Relaxed crystal structures

Sr4NiRe2O12 (R-3m), relaxed in r2SCAN+U:
{"group": "R-3m", "cell": {"a": 5.525, "c": 26.783}, "sites": [["Sr", "6c", 0, 0, 0.1319], ["Sr", "6c", 0, 0, 0.292], ["Ni", "3a", 0, 0, 0], ["Re", "6c", 0, 0, 0.4206], ["O", "18h", 0.1594, 0.8406, 0.6231], ["O", "18h", 0.1622, 0.8378, 0.4563]]}

Sr2NiReO6 (I4/m), relaxed in r2SCAN+U:
{"group": "I4/m", "cell": {"a": 5.514, "c": 8.014}, "sites": [["Sr", "4d", 0, 0.5, 0.25], ["Ni", "2a", 0, 0, 0], ["Re", "2b", 0, 0, 0.5], ["O", "4e", 0, 0, 0.2578], ["O", "8h", 0.2955, 0.2227, 0]]}
